Relaxed structures: Pm-3n Nb3Ge(110) on Fm-3m Cu(110)

1 cell of Nb3Ge(110) on 4 of Cu(110), with [001] along [1-10]; the film is strained by −1.7% and −1.7% in the plane and +1.5% along its normal. The learned potential PET-MAD placed the film on the substrate, for up to three pairs of terminations. DFT then relaxed up to 6 Å on each side of the interface, with the rest of the substrate held and the rest of the film rigid, and the same atoms of each slab alone.

The interface (40 Cu, 8 Ge and 24 Nb atoms), relaxed in r2SCAN+rVV10:
72
Lattice="5.0479 0 0 0 7.1388 0 0 0 40.32" pbc="T T F"
Cu 1.266 1.783 7.112
Cu 3.789 1.783 7.112
Cu 1.266 5.352 7.112
Cu 3.789 5.352 7.112
Cu 0.004 3.568 8.247
Cu 2.528 3.568 8.247
Cu 0.004 7.137 8.247
Cu 2.528 7.137 8.247
Cu 1.267 1.785 9.544
Cu 3.791 1.785 9.544
Cu 1.267 5.354 9.544
Cu 3.791 5.354 9.544
Cu 0.001 0 10.779
Cu 2.525 0 10.779
Cu 0.001 3.569 10.779
Cu 2.525 3.569 10.779
Cu 1.262 1.785 12.018
Cu 3.786 1.785 12.018
Cu 1.262 5.354 12.018
Cu 3.786 5.354 12.018
Cu 2.524 0.005 13.287
Cu 0 3.57 13.289
Cu 2.524 3.568 13.291
Cu 0 7.133 13.285
Cu 1.259 1.805 14.565
Cu 3.788 1.804 14.579
Cu 1.264 5.333 14.579
Cu 3.781 5.332 14.567
Cu 0.009 3.578 15.844
Cu 2.533 3.563 15.85
Cu 2.505 7.137 15.774
Cu 5.03 7.132 15.772
Cu 1.22 1.621 17.057
Cu 3.765 1.669 17.103
Cu 1.245 5.463 17.113
Cu 3.754 5.519 17.07
Cu 2.366 3.298 18.288
Cu 4.89 3.804 18.28
Cu 0.045 1.635 19.135
Cu 2.577 5.458 19.144
Nb 2.557 0.994 19.69
Nb 0.039 6.09 19.698
Nb 1.235 3.532 20.774
Nb 3.76 3.555 20.774
Nb 5.039 0.796 21.575
Nb 2.515 6.291 21.579
Ge 2.518 1.737 22.563
Ge 5.042 5.348 22.568
Nb 5.044 2.66 23.445
Nb 2.52 4.423 23.445
Nb 1.252 7.112 24.368
Nb 3.776 7.113 24.369
Nb 2.513 2.646 25.273
Nb 5.034 4.44 25.279
Ge 5.035 1.757 26.207
Ge 2.511 5.326 26.208
Nb 2.51 0.874 27.136
Nb 5.037 6.214 27.139
Nb 1.248 3.545 28.049
Nb 3.774 3.541 28.048
Nb 5.034 0.872 28.973
Nb 2.511 6.219 28.972
Ge 2.51 1.743 29.869
Ge 5.033 5.347 29.87
Nb 5.035 2.745 30.804
Nb 2.511 4.347 30.801
Nb 1.251 7.117 31.716
Nb 3.774 7.115 31.717
Nb 2.515 2.539 32.715
Nb 5.032 4.561 32.717
Ge 5.039 1.812 33.327
Ge 2.51 5.282 33.326

The strained slab of Pm-3n Nb3Ge(110) alone (8 Ge and 24 Nb atoms), relaxed in r2SCAN+rVV10:
32
Lattice="5.0479 0 0 0 7.1388 0 0 0 26.88" pbc="T T F"
Nb 2.512 1.084 6.738
Nb 5.036 5.98 6.738
Nb 1.253 3.53 7.653
Nb 3.777 3.533 7.652
Nb 5.038 0.831 8.28
Nb 2.514 6.232 8.28
Ge 2.514 1.731 9.41
Ge 5.037 5.332 9.412
Nb 5.038 2.639 10.309
Nb 2.513 4.425 10.309
Nb 1.252 7.102 11.185
Nb 3.776 7.101 11.185
Nb 2.516 2.635 12.097
Nb 5.038 4.429 12.103
Ge 5.038 1.746 13.031
Ge 2.515 5.316 13.031
Nb 2.513 0.863 13.96
Nb 5.04 6.203 13.963
Nb 1.251 3.534 14.873
Nb 3.778 3.53 14.871
Nb 5.038 0.861 15.797
Nb 2.515 6.208 15.796
Ge 2.514 1.732 16.692
Ge 5.037 5.336 16.694
Nb 5.039 2.734 17.628
Nb 2.514 4.336 17.625
Nb 1.255 7.106 18.54
Nb 3.778 7.104 18.541
Nb 2.519 2.529 19.538
Nb 5.036 4.55 19.54
Ge 5.042 1.802 20.15
Ge 2.513 5.271 20.15

The interface (40 Cu, 8 Ge and 24 Nb atoms), relaxed in r2SCAN+rVV10:
72
Lattice="5.0479 0 0 0 7.1388 0 0 0 40.32" pbc="T T F"
Cu 1.266 1.783 7.221
Cu 3.789 1.783 7.221
Cu 1.266 5.352 7.221
Cu 3.789 5.352 7.221
Cu 0.004 3.568 8.356
Cu 2.528 3.568 8.356
Cu 0.004 7.137 8.356
Cu 2.528 7.137 8.356
Cu 1.267 1.785 9.653
Cu 3.791 1.785 9.653
Cu 1.267 5.354 9.653
Cu 3.791 5.354 9.653
Cu 0.001 0 10.888
Cu 2.525 0 10.888
Cu 0.001 3.569 10.888
Cu 2.525 3.569 10.888
Cu 1.262 1.785 12.127
Cu 3.786 1.785 12.127
Cu 1.262 5.354 12.127
Cu 3.786 5.354 12.127
Cu 0 0 13.396
Cu 2.524 0 13.396
Cu 0 3.569 13.38
Cu 2.524 3.569 13.38
Cu 1.262 1.777 14.662
Cu 3.786 1.777 14.669
Cu 1.262 5.361 14.669
Cu 3.786 5.361 14.662
Cu 0.003 -0.001 15.926
Cu 2.527 -0.001 15.927
Cu 0 3.569 15.876
Cu 2.524 3.568 15.876
Cu 1.267 1.715 17.199
Cu 3.791 1.712 17.177
Cu 1.267 5.425 17.177
Cu 3.791 5.422 17.198
Cu 0.009 3.569 18.264
Cu 2.534 3.568 18.264
Cu 2.529 0.001 18.634
Cu 0.005 7.135 18.634
Ge 3.798 1.886 19.751
Ge 1.274 5.249 19.752
Nb 1.274 2.482 20.378
Nb 3.798 4.653 20.379
Nb 0.015 7.137 21.453
Nb 2.539 7.137 21.453
Nb 3.801 2.755 22.283
Nb 1.277 4.381 22.284
Ge 1.277 1.781 23.243
Ge 3.801 5.354 23.242
Nb 3.801 0.871 24.137
Nb 1.277 6.265 24.137
Nb 0.016 3.566 25.052
Nb 2.538 3.569 25.053
Nb 1.276 0.895 25.967
Nb 3.802 6.24 25.961
Ge 3.801 1.782 26.895
Ge 1.276 5.351 26.895
Nb 1.278 2.669 27.826
Nb 3.799 4.468 27.823
Nb 2.539 -0.001 28.721
Nb 0.016 7.136 28.721
Nb 3.801 2.656 29.673
Nb 1.276 4.482 29.675
Ge 1.277 1.778 30.48
Ge 3.8 5.359 30.479
Nb 3.802 0.835 31.588
Nb 1.277 6.304 31.586
Nb 0.007 3.563 32.276
Nb 2.538 3.581 32.279
Nb 1.282 1.04 33.193
Nb 3.802 6.1 33.197

The strained slab of Pm-3n Nb3Ge(110) alone (8 Ge and 24 Nb atoms), relaxed in r2SCAN+rVV10:
32
Lattice="5.0479 0 0 0 7.1388 0 0 0 26.88" pbc="T T F"
Ge 3.806 1.91 6.751
Ge 1.282 5.214 6.752
Nb 1.282 2.558 7.357
Nb 3.806 4.565 7.357
Nb 0.02 7.132 8.277
Nb 2.544 7.131 8.277
Nb 3.806 2.772 9.28
Nb 1.282 4.351 9.28
Ge 1.282 1.756 10.197
Ge 3.806 5.366 10.196
Nb 3.805 0.87 11.075
Nb 1.282 6.253 11.075
Nb 0.021 3.56 12.006
Nb 2.542 3.564 12.008
Nb 1.28 0.889 12.921
Nb 3.807 6.234 12.915
Ge 3.805 1.776 13.849
Ge 1.281 5.346 13.849
Nb 1.283 2.663 14.78
Nb 3.804 4.462 14.777
Nb 0.021 7.13 15.675
Nb 2.543 7.132 15.675
Nb 3.806 2.651 16.627
Nb 1.281 4.476 16.629
Ge 1.281 1.772 17.434
Ge 3.805 5.353 17.433
Nb 3.807 0.829 18.543
Nb 1.282 6.298 18.54
Nb 0.012 3.557 19.23
Nb 2.542 3.575 19.233
Nb 1.286 1.034 20.147
Nb 3.806 6.094 20.151

The interface (40 Cu, 8 Ge and 24 Nb atoms), relaxed in r2SCAN+rVV10:
72
Lattice="5.0479 0 0 0 7.1388 0 0 0 40.32" pbc="T T F"
Cu 1.266 1.783 6.891
Cu 3.789 1.783 6.891
Cu 1.266 5.352 6.891
Cu 3.789 5.352 6.891
Cu 0.004 3.568 8.026
Cu 2.528 3.568 8.026
Cu 0.004 7.137 8.026
Cu 2.528 7.137 8.026
Cu 1.267 1.785 9.323
Cu 3.791 1.785 9.323
Cu 1.267 5.354 9.323
Cu 3.791 5.354 9.323
Cu 0.001 0 10.558
Cu 2.525 0 10.558
Cu 0.001 3.569 10.558
Cu 2.525 3.569 10.558
Cu 1.262 1.785 11.796
Cu 3.786 1.785 11.796
Cu 1.262 5.354 11.796
Cu 3.786 5.354 11.796
Cu 5.046 3.572 13.05
Cu 2.521 0.003 13.065
Cu 5.045 0.002 13.067
Cu 2.522 3.571 13.051
Cu 1.257 1.778 14.34
Cu 3.782 1.778 14.346
Cu 1.255 5.367 14.335
Cu 3.779 5.375 14.34
Cu 2.523 3.587 15.536
Cu 5.032 3.587 15.534
Cu 2.519 7.131 15.603
Cu 5.042 7.129 15.613
Cu 1.246 1.747 16.81
Cu 3.778 1.705 16.879
Cu 1.26 5.421 16.901
Cu 3.786 5.43 16.898
Cu 2.581 3.596 17.927
Cu 5.044 3.601 17.921
Cu 2.5 7.091 18.262
Cu 5 7.094 18.327
Ge 1.337 1.885 19.295
Nb 3.873 2.4 19.943
Nb 1.301 4.679 19.933
Nb 2.709 7.119 20.98
Nb 0.176 0.062 21.055
Nb 3.944 4.477 21.662
Nb 1.415 2.793 21.789
Ge 3.924 1.86 22.751
Ge 1.411 5.39 22.762
Nb 1.403 0.925 23.675
Nb 3.93 6.267 23.657
Nb 2.686 3.623 24.543
Nb 0.149 3.628 24.552
Nb 3.942 0.964 25.479
Nb 1.42 6.309 25.473
Ge 1.419 1.851 26.407
Ge 3.942 5.421 26.406
Nb 3.944 2.738 27.338
Nb 1.417 4.537 27.335
Nb 0.155 0.069 28.23
Nb 2.682 0.067 28.229
Nb 1.419 2.717 29.188
Nb 3.941 4.52 29.165
Ge 3.942 1.862 30.022
Ge 1.418 5.428 30.029
Nb 3.943 6.391 30.967
Nb 1.42 0.902 31.13
Nb 0.143 3.67 31.855
Nb 2.688 3.655 31.86
Nb 3.946 1.031 32.743
Nb 1.419 6.094 32.823
Ge 3.942 5.502 33.509

The strained slab of Pm-3n Nb3Ge(110) alone (8 Ge and 24 Nb atoms), relaxed in r2SCAN+rVV10:
32
Lattice="5.0479 0 0 0 7.1388 0 0 0 28" pbc="T T F"
Ge 1.401 1.84 6.844
Nb 3.925 2.438 7.572
Nb 1.402 4.533 7.668
Nb 0.143 0.045 8.553
Nb 2.658 0.049 8.554
Nb 3.924 4.468 9.246
Nb 1.401 2.781 9.406
Ge 3.924 1.84 10.342
Ge 1.401 5.406 10.362
Nb 1.399 0.934 11.274
Nb 3.925 6.272 11.261
Nb 0.133 3.622 12.148
Nb 2.668 3.622 12.149
Nb 3.923 0.955 13.072
Nb 1.402 6.3 13.066
Ge 1.4 1.841 14
Ge 3.924 5.411 14
Nb 3.926 2.729 14.931
Nb 1.399 4.527 14.928
Nb 0.137 0.06 15.823
Nb 2.663 0.057 15.822
Nb 1.401 2.708 16.782
Nb 3.922 4.511 16.758
Ge 3.924 1.852 17.615
Ge 1.4 5.418 17.623
Nb 3.925 6.382 18.561
Nb 1.401 0.893 18.724
Nb 0.125 3.66 19.449
Nb 2.67 3.646 19.453
Nb 3.928 1.021 20.336
Nb 1.401 6.085 20.416
Ge 3.924 5.492 21.102
